Relaxed point defects in CaAl2O4 (Pnma)

Each is one defect in a periodic cell, named by the atoms that it adds and removes. Nearby atoms may have rearranged, and its site needn't be the most stable one. Unless it was free, the lattice is the bulk crystal's, which may come from another functional.

Al in place of one O atom (Al33Ca16O63, charge +4, atomic moments summing to 0.3 μB), loosely relaxed in r2SCAN:
112
Lattice="-8.907 -5.734 0 8.907 -5.734 0 0 -5.734 10.3133" pbc="T T T"
O 1.196 -6.262 0.092
O 1.196 -3.774 0.091
O 1.057 -9.292 0.187
O -7.85 -6.479 0.187
O 3.73 -6.256 0.535
O 3.73 -3.781 0.535
O 3.783 -9.29 0.728
O -5.124 -6.48 0.728
Al -0.665 -9.312 1.058
Al 8.242 -6.459 1.059
Al -0.788 -6.448 1.116
Al -3.907 -5.018 1.148
Al -0.788 -3.589 1.116
Al 5.074 -7.948 1.155
Al -3.833 -7.822 1.155
Al 5.066 -5.018 1.225
O -2.658 -9.31 1.531
O 6.249 -6.461 1.531
Ca 2.175 -10.753 1.614
Ca -6.728 -7.892 1.61
Ca 2.178 -7.879 1.61
O -2.631 -6.445 1.595
O -2.631 -3.592 1.595
O -0.207 -10.752 2.208
O -0.182 -7.853 2.21
O -0.227 -5.018 2.242
Ca 2.08 -5.018 2.171
O -0.182 -2.184 2.21
O -4.68 -7.934 2.876
O 4.227 -7.837 2.876
O -4.67 -5.018 2.909
O 4.236 -5.018 2.923
O 1.842 -12.192 3.575
Ca -2.245 -10.752 3.569
O 1.842 -9.313 3.575
Ca -2.266 -7.89 3.558
Ca 6.641 -7.88 3.558
Ca -2.313 -5.018 3.556
O 1.811 -6.479 3.695
O 1.811 -3.557 3.696
Al 0.583 -10.752 4.002
Al -8.337 -7.874 4.038
Al 0.57 -7.897 4.037
Al -5.115 -9.297 4.146
Al 3.752 -9.322 4.08
Al 3.792 -6.474 4.145
Al -5.155 -6.449 4.08
Al 0.443 -5.018 4.162
O -0.66 -12.188 4.39
O -0.66 -9.316 4.39
O -0.694 -6.456 4.438
O -0.693 -3.581 4.438
O 5.493 -9.31 4.929
O -3.414 -6.46 4.93
O -3.399 -9.322 4.956
O 5.509 -6.448 4.956
O -5.42 -7.876 5.348
O 3.487 -7.895 5.348
O -5.425 -10.752 5.351
O 3.483 -10.752 5.351
O 0.688 -13.61 5.911
O 0.684 -10.753 5.891
O 0.687 -7.894 5.911
O 0.68 -5.018 5.956
Al -3.708 -10.752 6.225
Al 5.246 -10.752 6.182
Al -3.67 -7.893 6.19
Al 5.236 -7.877 6.19
Al -0.562 -12.187 6.266
Al -0.562 -9.318 6.266
Al 8.362 -9.305 6.317
Al -0.545 -6.466 6.317
O -1.794 -13.61 6.732
Ca 2.292 -12.186 6.665
O -1.804 -10.753 6.736
Ca -6.594 -9.32 6.729
Ca 2.291 -9.319 6.665
O -1.794 -7.895 6.733
Ca 2.312 -6.451 6.728
O -1.792 -5.018 6.754
O -4.21 -12.193 7.388
O 4.804 -12.196 7.365
O -4.21 -9.311 7.388
O 4.805 -9.308 7.364
O 0.25 -15.045 8.097
O 0.206 -12.185 8.079
O 0.206 -9.32 8.078
O 0.25 -6.461 8.097
O 2.953 -10.753 8.552
O 2.672 -13.623 8.684
Ca -2.197 -12.199 8.664
O -6.259 -10.752 8.733
Ca -2.196 -9.306 8.664
Ca 6.855 -9.304 8.708
O 2.672 -7.882 8.684
Ca -2.052 -6.466 8.708
Al 4.022 -12.404 8.96
Al 4.023 -9.102 8.96
Al 0.336 -10.752 9.146
Al 0.757 -13.632 9.21
Al -5.012 -12.131 9.161
Al -8.144 -10.753 9.244
Al -5.012 -9.373 9.162
Al 0.757 -7.873 9.21
O -3.72 -13.619 9.599
O -3.77 -10.752 9.58
O -3.72 -7.886 9.599
O -0.929 -13.547 10.131
O 7.916 -10.753 10.118
O -0.929 -7.958 10.131
O -1.101 -10.752 10.169
Al 2.546 -10.753 10.2

Al in place of one O atom (Al33Ca16O63, charge -2, atomic moments summing to 0.5 μB), loosely relaxed in r2SCAN:
112
Lattice="-8.907 -5.734 0 8.907 -5.734 0 0 -5.734 10.3133" pbc="T T T"
O 1.004 -9.341 0.238
O -7.899 -6.434 0.237
O 0.917 -6.598 0.282
O 0.921 -3.44 0.287
O 3.763 -9.324 0.77
O 3.88 -6.483 0.837
O -5.142 -6.437 0.773
O 3.875 -3.542 0.829
Al -0.727 -9.329 1.089
Al -0.741 -6.492 1.077
Al 8.18 -6.444 1.092
Al -0.739 -3.546 1.079
Al -3.884 -7.872 1.193
Al 5.023 -7.89 1.194
Al -3.923 -5.013 1.161
Al 5.042 -5.013 1.18
Ca 2.135 -5.017 1.425
Ca 2.143 -10.751 1.645
Ca -6.733 -7.886 1.621
Ca 2.174 -7.88 1.613
O -2.647 -6.447 1.604
O -2.648 -3.586 1.604
O -2.6 -9.314 1.657
O 6.31 -6.457 1.661
O -0.245 -5.019 2.203
O -0.214 -10.753 2.262
O -0.246 -7.91 2.268
O -0.246 -2.128 2.27
O -4.693 -5.017 2.944
O -4.669 -7.863 2.963
O 4.239 -7.906 2.964
O 4.239 -5.014 2.958
Ca -2.284 -5.019 3.54
O 1.819 -12.183 3.608
Ca -2.283 -10.753 3.563
O 1.82 -9.322 3.609
Ca -2.279 -7.889 3.569
Ca 6.628 -7.883 3.571
O 1.825 -6.455 3.561
O 1.824 -3.581 3.565
Al -8.349 -7.888 4.014
Al 0.56 -7.885 4.011
Al 0.58 -5.019 3.972
Al 0.553 -10.754 4.05
Al -5.172 -9.322 4.089
Al 3.745 -9.324 4.119
Al -5.161 -6.446 4.119
Al 3.734 -6.446 4.087
O -0.68 -12.185 4.427
O -0.679 -9.321 4.427
O -0.668 -6.442 4.391
O -0.668 -3.599 4.394
O 5.483 -9.33 4.924
O -3.423 -6.441 4.922
O 5.477 -6.444 4.95
O -3.429 -9.325 4.95
O -5.462 -10.753 5.353
O 3.467 -10.754 5.379
O -5.438 -7.898 5.355
O 3.467 -7.873 5.355
O 0.681 -13.645 5.888
O 0.651 -10.755 5.934
O 0.685 -7.864 5.886
O 0.708 -5.023 5.869
Al -3.734 -10.75 6.21
Al 5.224 -10.75 6.224
Al -3.691 -7.888 6.192
Al 5.213 -7.879 6.191
Al -0.585 -12.21 6.293
Al -0.585 -9.299 6.292
Al 8.369 -9.332 6.273
Al -0.532 -6.443 6.267
O -1.819 -13.634 6.641
O -1.814 -7.873 6.643
O -1.85 -10.751 6.719
O -1.767 -5.019 6.685
Ca 2.309 -12.251 6.768
Ca -6.611 -9.333 6.768
Ca 2.302 -9.272 6.757
Ca 2.303 -6.447 6.774
O -4.217 -12.174 7.372
O 4.889 -12.227 7.357
O -4.219 -9.323 7.372
O 4.872 -9.268 7.358
O 0.198 -15.089 8.09
O -0.041 -12.319 8.08
O -0.033 -9.19 8.081
O 0.218 -6.428 8.091
O 2.542 -13.862 8.699
Ca -2.247 -12.211 8.685
Ca -2.249 -9.291 8.687
Ca 6.835 -9.323 8.686
O 2.585 -7.669 8.72
Ca -2.045 -6.449 8.677
O -6.283 -10.756 8.755
Al 2.501 -10.766 8.906
Al 0.306 -10.756 9.028
Al 4.158 -12.225 9.175
Al -5.063 -12.145 9.191
Al -5.074 -9.336 9.186
Al 4.087 -9.213 9.163
Al 0.721 -13.648 9.274
Al -8.171 -10.753 9.28
Al 0.727 -7.864 9.281
O -3.746 -13.561 9.603
O -3.809 -10.746 9.583
O -3.748 -7.933 9.602
O 5.371 -10.761 9.66
O -1.123 -10.751 10.119
O 7.925 -10.755 10.148
O -1.079 -13.664 10.156
O -1.076 -7.844 10.156

Al in place of one Ca atom (Al33Ca15O64, charge +1), loosely relaxed in r2SCAN:
112
Lattice="-8.907 -5.734 0 8.907 -5.734 0 0 -5.734 10.3133" pbc="T T T"
O 1.073 -9.453 0.22
O 1.033 -6.478 0.214
O -7.834 -6.314 0.219
O 1.034 -3.555 0.214
Al -6.526 -5.017 0.417
O 3.641 -9.446 0.706
O -5.266 -6.321 0.705
O 3.752 -6.475 0.759
O 3.753 -3.559 0.76
Al -0.739 -9.337 1.104
Al -0.704 -6.461 1.073
Al 8.168 -6.431 1.104
Al -0.705 -3.574 1.072
Al -3.888 -7.926 1.181
Al 5.017 -7.843 1.18
Al -3.89 -5.017 1.188
Al 4.989 -5.018 1.169
O -2.648 -9.321 1.586
O -2.67 -6.465 1.556
O 6.259 -6.449 1.586
Ca 2.152 -5.017 1.629
O -2.67 -3.569 1.556
Ca 2.137 -7.974 1.691
Ca -6.77 -7.792 1.69
O -0.285 -10.751 2.231
O -0.227 -7.894 2.228
O -0.238 -5.017 2.228
O -0.227 -2.14 2.228
O -4.687 -7.866 2.92
O 4.22 -7.902 2.92
O -4.628 -5.017 2.946
O 4.218 -5.017 2.941
O 1.818 -12.207 3.638
Ca -2.275 -10.751 3.571
O 1.817 -9.295 3.638
Ca -2.291 -7.881 3.568
Ca 6.615 -7.887 3.568
O 1.812 -6.448 3.598
Ca -2.3 -5.016 3.569
O 1.812 -3.585 3.598
Al 0.621 -10.751 3.937
Al -8.35 -7.873 4.042
Al 0.557 -7.894 4.043
Al 0.552 -5.017 4.025
Al -5.181 -9.315 4.104
Al 3.715 -9.339 4.08
Al 3.726 -6.453 4.103
Al -5.192 -6.428 4.08
O -0.683 -12.195 4.418
O -0.683 -9.307 4.418
O -0.684 -6.449 4.423
O -0.683 -3.584 4.423
O -3.437 -9.317 4.96
O 5.473 -9.316 4.978
O -3.433 -6.453 4.978
O 5.47 -6.451 4.96
O -5.468 -10.751 5.372
O 3.446 -10.751 5.362
O -5.463 -7.888 5.359
O 3.444 -7.879 5.359
O 0.677 -13.627 5.923
O 0.685 -10.751 5.892
O 0.678 -7.875 5.923
O 0.674 -5.016 5.923
Al -3.716 -10.751 6.206
Al 5.168 -10.751 6.224
Al -3.731 -7.878 6.21
Al 5.176 -7.89 6.209
Al -0.544 -12.172 6.286
Al -0.544 -9.33 6.286
Al 8.334 -9.309 6.298
Al -0.572 -6.458 6.298
O -1.819 -13.616 6.745
Ca 2.295 -12.181 6.743
O -1.811 -10.751 6.744
Ca -6.618 -9.309 6.746
Ca 2.295 -9.322 6.743
O -1.819 -7.886 6.745
Ca 2.289 -6.459 6.746
O -1.819 -5.017 6.762
O -4.218 -12.181 7.383
O 4.672 -12.192 7.406
O -4.218 -9.321 7.383
O 4.671 -9.31 7.406
O 0.211 -15.043 8.101
O 0.241 -12.184 8.102
O 0.24 -9.319 8.101
O 0.211 -6.46 8.102
O 2.645 -13.638 8.739
Ca -2.107 -12.186 8.711
Ca -2.107 -9.316 8.711
Ca 6.699 -9.3 8.707
O 2.644 -7.864 8.74
Ca -2.208 -6.467 8.706
O -6.247 -10.751 8.846
O 2.628 -10.75 8.753
Al -4.919 -12.221 9.111
Al -4.919 -9.281 9.112
Al 3.869 -12.176 9.192
Al -8.412 -10.752 9.165
Al 3.869 -9.326 9.193
Al 0.745 -7.902 9.25
Al 0.746 -13.602 9.251
Al 0.741 -10.751 9.267
O -3.778 -13.59 9.622
O -3.738 -10.751 9.575
O 5.11 -10.751 9.597
O -3.778 -7.912 9.621
O -0.968 -13.663 10.129
O -0.991 -10.752 10.128
O 7.834 -10.751 10.111
O -0.968 -7.84 10.129
